Relaxed crystal structures

PtZrIrS5 (R-3m), relaxed in r2SCAN+rVV10:
{"group": "R-3m", "cell": {"a": 3.556, "c": 81.959}, "sites": [["Pt", "6c", 0, 0, 0.031], ["Zr", "6c", 0, 0, 0.4334], ["Ir", "6c", 0, 0, 0.4705], ["S", "6c", 0, 0, 0.0819], ["S", "6c", 0, 0, 0.151], ["S", "6c", 0, 0, 0.2128], ["S", "6c", 0, 0, 0.2872], ["S", "6c", 0, 0, 0.3495]]}

PtZrIrS5 (P-1), relaxed in r2SCAN+rVV10:
{"group": "P-1", "cell": {"a": 6.227, "b": 9.099, "c": 6.653, "alpha": 107.43, "beta": 97.79, "gamma": 112.22}, "sites": [["Pt", "1a", 0, 0, 0], ["Pt", "1h", 0.5, 0.5, 0.5], ["Zr", "2i", 0.673, 0.2156, -0.0349], ["Ir", "2i", 0.1931, 0.4003, -0.0262], ["S", "2i", 0.7488, 0.0737, 0.2198], ["S", "2i", 0.3475, 0.2675, 0.1734], ["S", "2i", 0.9916, 0.4877, 0.2382], ["S", "2i", 0.5435, 0.639, 0.2456], ["S", "2i", 0.0962, 0.8864, 0.2695]]}

PtSnIrS5 (P-1), relaxed in r2SCAN+rVV10:
{"group": "P-1", "cell": {"a": 6.311, "b": 9.506, "c": 6.486, "alpha": 110.71, "beta": 94.04, "gamma": 110.38}, "sites": [["Pt", "1a", 0, 0, 0], ["Pt", "1h", 0.5, 0.5, 0.5], ["Sn", "2i", 0.6128, 0.185, -0.0412], ["Ir", "2i", 0.1939, 0.3941, -0.0252], ["S", "2i", 0.7503, 0.0806, 0.2339], ["S", "2i", 0.3147, 0.2655, 0.1755], ["S", "2i", 0.9307, 0.46, 0.1989], ["S", "2i", 0.5143, 0.6291, 0.2382], ["S", "2i", 0.0896, 0.8771, 0.2491]]}

PtZrIrS5 (P3m1), relaxed in r2SCAN+rVV10:
{"group": "P3m1", "cell": {"a": 7.159, "c": 21.91}, "sites": [["Ir", "1a", 0, 0, 0], ["Pt", "3d", 0.4991, 0.5009, -0.0016], ["S", "3d", 0.1731, 0.8269, 0.051], ["S", "3d", 0.8287, 0.1713, 0.9467], ["Zr", "1a", 0, 0, 0.1281], ["Zr", "1a", 0, 0, 0.8744], ["Ir", "1a", 0, 0, 0.2485], ["Ir", "3d", 0.4952, 0.5048, 0.245], ["S", "3d", 0.8298, 0.1702, 0.1896], ["S", "1b", "1/3", "2/3", 0.187], ["S", "3d", 0.1682, 0.8318, 0.3002], ["S", "1c", "2/3", "1/3", 0.2938], ["Zr", "1a", 0, 0, 0.4947], ["Zr", "3d", 0.4999, 0.5001, 0.4953], ["S", "3d", 0.833, 0.167, 0.4275], ["S", "1b", "1/3", "2/3", 0.4279], ["S", "3d", 0.1662, 0.8338, 0.5635], ["S", "1c", "2/3", "1/3", 0.5634], ["Ir", "1a", 0, 0, 0.7457], ["Pt", "3d", 0.5018, 0.4982, 0.7477], ["S", "3d", 0.8346, 0.1654, 0.692], ["S", "1b", "1/3", "2/3", 0.6928], ["S", "3d", 0.1653, 0.8347, 0.8044], ["S", "1c", "2/3", "1/3", 0.803]]}

ZrIr4S8 (P-3m1), relaxed in r2SCAN+rVV10:
{"group": "P-3m1", "cell": {"a": 7.164, "c": 5.414}, "sites": [["Ir", "1a", 0, 0, 0], ["Ir", "3e", 0.5, 0, 0], ["Zr", "1b", 0, 0, 0.5], ["S", "6i", 0.1708, 0.8292, 0.2189], ["S", "2d", "1/3", "2/3", 0.7715]]}

PtZrIrS5 (P2/m), relaxed in r2SCAN+rVV10:
{"group": "P2/m", "cell": {"a": 73.952, "b": 3.598, "c": 5.891, "beta": 84.76}, "sites": [["Pt", "1a", 0, 0, 0], ["Pt", "1g", 0.5, 0, 0.5], ["Pt", "2m", 0.4078, 0, 0.5924], ["Pt", "2n", 0.4281, 0.5, 0.0812], ["Pt", "2m", 0.4522, 0, 0.5524], ["Pt", "2n", 0.4761, 0.5, 0.0265], ["Ir", "2n", 0.0403, 0.5, 0.1054], ["Ir", "2m", 0.0716, 0, 0.554], ["Ir", "2n", 0.1002, 0.5, 0.0196], ["Ir", "2m", 0.1318, 0, 0.5064], ["Ir", "2n", 0.3437, 0.5, 0.0122], ["Zr", "2n", 0.1733, 0.5, 0.3299], ["Zr", "2m", 0.2165, 0, 0.2744], ["Zr", "2n", 0.26, 0.5, 0.2098], ["Zr", "2m", 0.3034, 0, 0.1554], ["Zr", "2m", 0.375, 0, -0.1356], ["S", "2m", 0.0217, 0, 0.271], ["S", "2n", 0.018, 0.5, 0.8326], ["S", "2m", 0.0571, 0, -0.049], ["S", "2n", 0.0523, 0.5, 0.465], ["S", "2m", 0.0825, 0, 0.1674], ["S", "2n", 0.0895, 0.5, 0.6581], ["S", "2n", 0.1152, 0.5, 0.3841], ["S", "2m", 0.1194, 0, -0.1105], ["S", "2m", 0.1541, 0, 0.165], ["S", "2n", 0.1485, 0.5, 0.6627], ["S", "2n", 0.2012, 0.5, 0.0452], ["S", "2m", 0.1886, 0, 0.5595], ["S", "2m", 0.2449, 0, -0.0143], ["S", "2n", 0.2314, 0.5, 0.4979], ["S", "2n", 0.2882, 0.5, -0.0734], ["S", "2m", 0.2749, 0, 0.4393], ["S", "2m", 0.3285, 0, 0.8338], ["S", "2n", 0.3209, 0.5, 0.3469], ["S", "2n", 0.3617, 0.5, 0.6561], ["S", "2m", 0.3569, 0, 0.2176], ["S", "2n", 0.4052, 0.5, 0.8496], ["S", "2n", 0.4043, 0.5, 0.3529], ["S", "2n", 0.4523, 0.5, 0.8008], ["S", "2n", 0.4521, 0.5, 0.3046], ["S", "2n", 0.4999, 0.5, 0.2522]]}

PtZrIrS5 (P2/m), no spin, relaxed in r2SCAN+rVV10:
{"group": "P2/m", "cell": {"a": 73.968, "b": 3.609, "c": 5.849, "beta": 87.45}, "sites": [["Pt", "1a", 0, 0, 0], ["Pt", "1h", 0.5, 0.5, 0.5], ["Pt", "2n", 0.4055, 0.5, 0.5912], ["Pt", "2m", 0.4282, 0, 0.0629], ["Pt", "2n", 0.4523, 0.5, 0.5398], ["Pt", "2m", 0.4761, 0, 0.019], ["Ir", "2n", 0.0402, 0.5, 0.1298], ["Ir", "2m", 0.0714, 0, 0.5976], ["Ir", "2n", 0.0999, 0.5, 0.08], ["Ir", "2m", 0.1313, 0, 0.584], ["Ir", "2n", 0.3429, 0.5, 0.2723], ["Zr", "2n", 0.1728, 0.5, 0.4331], ["Zr", "2m", 0.2159, 0, 0.4086], ["Zr", "2n", 0.2593, 0.5, 0.3753], ["Zr", "2m", 0.3025, 0, 0.3584], ["Zr", "2m", 0.3744, 0, 0.1729], ["S", "2m", 0.0217, 0, 0.2851], ["S", "2n", 0.0179, 0.5, 0.8422], ["S", "2m", 0.0569, 0, 0.9851], ["S", "2n", 0.0522, 0.5, 0.4975], ["S", "2m", 0.0822, 0, 0.2164], ["S", "2n", 0.0891, 0.5, 0.7111], ["S", "2n", 0.1148, 0.5, 0.4515], ["S", "2m", 0.1189, 0, 0.9614], ["S", "2m", 0.1538, 0, 0.2557], ["S", "2n", 0.1479, 0.5, 0.7512], ["S", "2n", 0.2009, 0.5, 0.1671], ["S", "2m", 0.1878, 0, 0.6752], ["S", "2m", 0.2445, 0, 0.1389], ["S", "2n", 0.2306, 0.5, 0.644], ["S", "2n", 0.2878, 0.5, 0.1145], ["S", "2m", 0.2736, 0, 0.6189], ["S", "2m", 0.3289, 0, 0.0689], ["S", "2n", 0.3187, 0.5, 0.5776], ["S", "2n", 0.3633, 0.5, 0.9436], ["S", "2m", 0.3544, 0, 0.503], ["S", "2m", 0.4033, 0, 0.8417], ["S", "2m", 0.4061, 0, 0.3455], ["S", "2m", 0.4516, 0, 0.7881], ["S", "2m", 0.4528, 0, 0.2915], ["S", "2m", 0.5004, 0, 0.2519]]}

ZrIrS4 (Pm), relaxed in r2SCAN+rVV10:
{"group": "Pm", "cell": {"a": 5.833, "b": 3.597, "c": 5.565, "beta": 91.14}, "sites": [["Ir", "1a", 0, 0, 0], ["Zr", "1b", 0.4752, 0.5, 0.0029], ["S", "1b", 0.1309, 0.5, 0.2552], ["S", "1a", 0.6708, 0, 0.2616], ["S", "1a", 0.3173, 0, 0.7256], ["S", "1b", 0.8517, 0.5, 0.7616]]}

ZrIrS4 (P2/m), relaxed in r2SCAN+rVV10:
{"group": "P2/m", "cell": {"a": 10.698, "b": 3.611, "c": 6.291, "beta": 77.97}, "sites": [["Zr", "1a", 0, 0, 0], ["Zr", "1g", 0.5, 0, 0.5], ["Ir", "2n", 0.2692, 0.5, 0.0869], ["S", "2m", 0.1413, 0, 0.2781], ["S", "2n", 0.1479, 0.5, 0.8006], ["S", "2m", 0.3922, 0, 0.9218], ["S", "2n", 0.3709, 0.5, 0.3797]]}

PtZrIrS5 (C2/m), relaxed in r2SCAN+rVV10:
{"group": "C2/m", "cell": {"a": 116.232, "b": 3.599, "c": 5.871, "beta": 93.9}, "sites": [["Pt", "4i", 0.0144, 0, 0.9056], ["Pt", "4i", 0.0435, 0, 0.7201], ["Pt", "4i", 0.5144, 0, 0.4074], ["Pt", "4i", 0.5424, 0, 0.2238], ["Zr", "4i", 0.5692, 0, 0.6186], ["Zr", "4i", 0.0974, 0, 0.6919], ["Zr", "4i", 0.625, 0, 0.7665], ["Zr", "4i", 0.1524, 0, 0.8176], ["Ir", "4i", 0.6788, 0, -0.0175], ["Ir", "4i", 0.1988, 0, 0.4872], ["Ir", "4i", 0.717, 0, 0.0134], ["Ir", "4i", 0.2369, 0, 0.5552], ["S", "4i", 0.0049, 0, 0.235], ["S", "4i", 0.024, 0, 0.5776], ["S", "4i", 0.0335, 0, 0.0456], ["S", "4i", 0.0527, 0, 0.3925], ["S", "4i", 0.0623, 0, 0.8948], ["S", "4i", 0.0804, 0, 0.4047], ["S", "4i", 0.5868, 0, 0.9077], ["S", "4i", 0.6075, 0, 0.4723], ["S", "4i", 0.115, 0, -0.0128], ["S", "4i", 0.1348, 0, 0.5355], ["S", "4i", 0.6425, 0, 0.0492], ["S", "4i", 0.6645, 0, 0.6466], ["S", "4i", 0.1681, 0, 0.1445], ["S", "4i", 0.6866, 0, 0.3628], ["S", "4i", 0.1893, 0, 0.8554], ["S", "4i", 0.2056, 0, 0.122], ["S", "4i", 0.7101, 0, 0.6293], ["S", "4i", 0.7262, 0, 0.4054], ["S", "4i", 0.2293, 0, 0.9192], ["S", "4i", 0.7487, 0, 0.7159]]}

PtZrIrS5 (Pm), relaxed in r2SCAN+rVV10:
{"group": "Pm", "cell": {"a": 74.884, "b": 3.596, "c": 5.827, "beta": 88.09}, "sites": [["Zr", "1b", 0.0212, 0.5, 0.996], ["Zr", "1a", 0.0639, 0, 0.9822], ["Zr", "1b", 0.1066, 0.5, 0.9705], ["Zr", "1a", 0.1494, 0, 0.9471], ["Zr", "1b", 0.192, 0.5, 0.9306], ["Zr", "1a", 0.9785, 0, 0.009], ["Zr", "1b", 0.9358, 0.5, 0.0231], ["Zr", "1a", 0.8931, 0, 0.0355], ["Zr", "1b", 0.8503, 0.5, 0.0598], ["Zr", "1a", 0.8077, 0, 0.0782], ["Ir", "1a", 0.233, 0, 0.7862], ["Ir", "1b", 0.2641, 0.5, 0.294], ["Ir", "1a", 0.2925, 0, 0.7794], ["Ir", "1b", 0.3232, 0.5, 0.2563], ["Ir", "1a", 0.3613, 0, 0.4187], ["Ir", "1b", 0.7667, 0.5, 0.2232], ["Ir", "1a", 0.7356, 0, 0.7147], ["Ir", "1b", 0.7074, 0.5, 0.2284], ["Ir", "1a", 0.6764, 0, 0.7565], ["Ir", "1a", 0.5989, 0, 0.4773], ["Pt", "1b", 0.6367, 0.5, 0.6233], ["Pt", "1b", 0.3859, 0.5, 0.938], ["Pt", "1b", 0.4327, 0.5, 0.9537], ["Pt", "1b", 0.48, 0.5, 0.9499], ["Pt", "1b", 0.5274, 0.5, 0.9457], ["Pt", "1b", 0.5742, 0.5, 0.9595], ["Pt", "1a", 0.409, 0, 0.4504], ["Pt", "1a", 0.4564, 0, 0.4528], ["Pt", "1a", 0.5037, 0, 0.4469], ["Pt", "1a", 0.5511, 0, 0.4483], ["S", "1a", 0.007, 0, 0.7506], ["S", "1a", 0.0354, 0, 0.2411], ["S", "1b", 0.0781, 0.5, 0.228], ["S", "1a", 0.1211, 0, 0.2121], ["S", "1b", 0.1642, 0.5, 0.1923], ["S", "1b", 0.0497, 0.5, 0.7372], ["S", "1a", 0.0924, 0, 0.7243], ["S", "1b", 0.1349, 0.5, 0.7068], ["S", "1a", 0.1772, 0, 0.6844], ["S", "1a", 0.2107, 0, 0.1127], ["S", "1b", 0.2166, 0.5, 0.6154], ["S", "1a", 0.2452, 0, 0.4098], ["S", "1b", 0.2493, 0.5, 0.9212], ["S", "1b", 0.2748, 0.5, 0.665], ["S", "1a", 0.2816, 0, 0.1602], ["S", "1a", 0.3065, 0, 0.3965], ["S", "1b", 0.3116, 0.5, 0.8818], ["S", "1a", 0.3418, 0, 0.112], ["S", "1b", 0.345, 0.5, 0.5468], ["S", "1b", 0.9927, 0.5, 0.2544], ["S", "1b", 0.9643, 0.5, 0.764], ["S", "1a", 0.9215, 0, 0.7775], ["S", "1b", 0.8786, 0.5, 0.7942], ["S", "1a", 0.8355, 0, 0.8153], ["S", "1a", 0.95, 0, 0.268], ["S", "1b", 0.9073, 0.5, 0.2814], ["S", "1a", 0.8648, 0, 0.2997], ["S", "1b", 0.8226, 0.5, 0.3236], ["S", "1b", 0.789, 0.5, 0.8963], ["S", "1a", 0.7832, 0, 0.3939], ["S", "1b", 0.7545, 0.5, 0.5995], ["S", "1a", 0.7504, 0, 0.0883], ["S", "1a", 0.725, 0, 0.3441], ["S", "1b", 0.7181, 0.5, 0.8482], ["S", "1b", 0.6929, 0.5, 0.6129], ["S", "1a", 0.6883, 0, 0.1264], ["S", "1b", 0.6583, 0.5, 0.9118], ["S", "1a", 0.6543, 0, 0.4655], ["S", "1a", 0.619, 0, 0.781], ["S", "1b", 0.6146, 0.5, 0.3393], ["S", "1a", 0.3873, 0, 0.1863], ["S", "1a", 0.3837, 0, 0.6913], ["S", "1a", 0.4334, 0, 0.2018], ["S", "1a", 0.432, 0, 0.7052], ["S", "1a", 0.4805, 0, 0.1983], ["S", "1a", 0.4796, 0, 0.7015], ["S", "1a", 0.5281, 0, 0.1942], ["S", "1a", 0.5267, 0, 0.6975], ["S", "1a", 0.5763, 0, 0.2064], ["S", "1a", 0.5729, 0, 0.7115]]}

PtZrIrS5 (P21/m), relaxed in r2SCAN+rVV10:
{"group": "P2_1/m", "cell": {"a": 6.083, "b": 3.531, "c": 29.155, "beta": 90.96}, "sites": [["Pt", "2e", 0.0941, 0.25, 0.049], ["Pt", "2e", 0.72, 0.25, 0.2297], ["Zr", "2e", 0.4863, 0.25, 0.6344], ["Zr", "2e", 0.6359, 0.25, 0.7498], ["Ir", "2e", 0.4988, 0.25, 0.4472], ["Ir", "2e", 0.7253, 0.25, 0.8521], ["S", "2e", 0.0326, 0.25, 0.9032], ["S", "2e", 0.136, 0.25, 0.1995], ["S", "2e", 0.2378, 0.25, 0.7168], ["S", "2e", 0.2779, 0.25, 0.3135], ["S", "2e", 0.2998, 0.25, 0.5167], ["S", "2e", 0.3651, 0.25, 0.8207], ["S", "2e", 0.3963, 0.25, 0.1013], ["S", "2e", 0.753, 0.25, 0.5754], ["S", "2e", 0.7784, 0.25, -0.001], ["S", "2e", 0.7763, 0.25, 0.388]]}
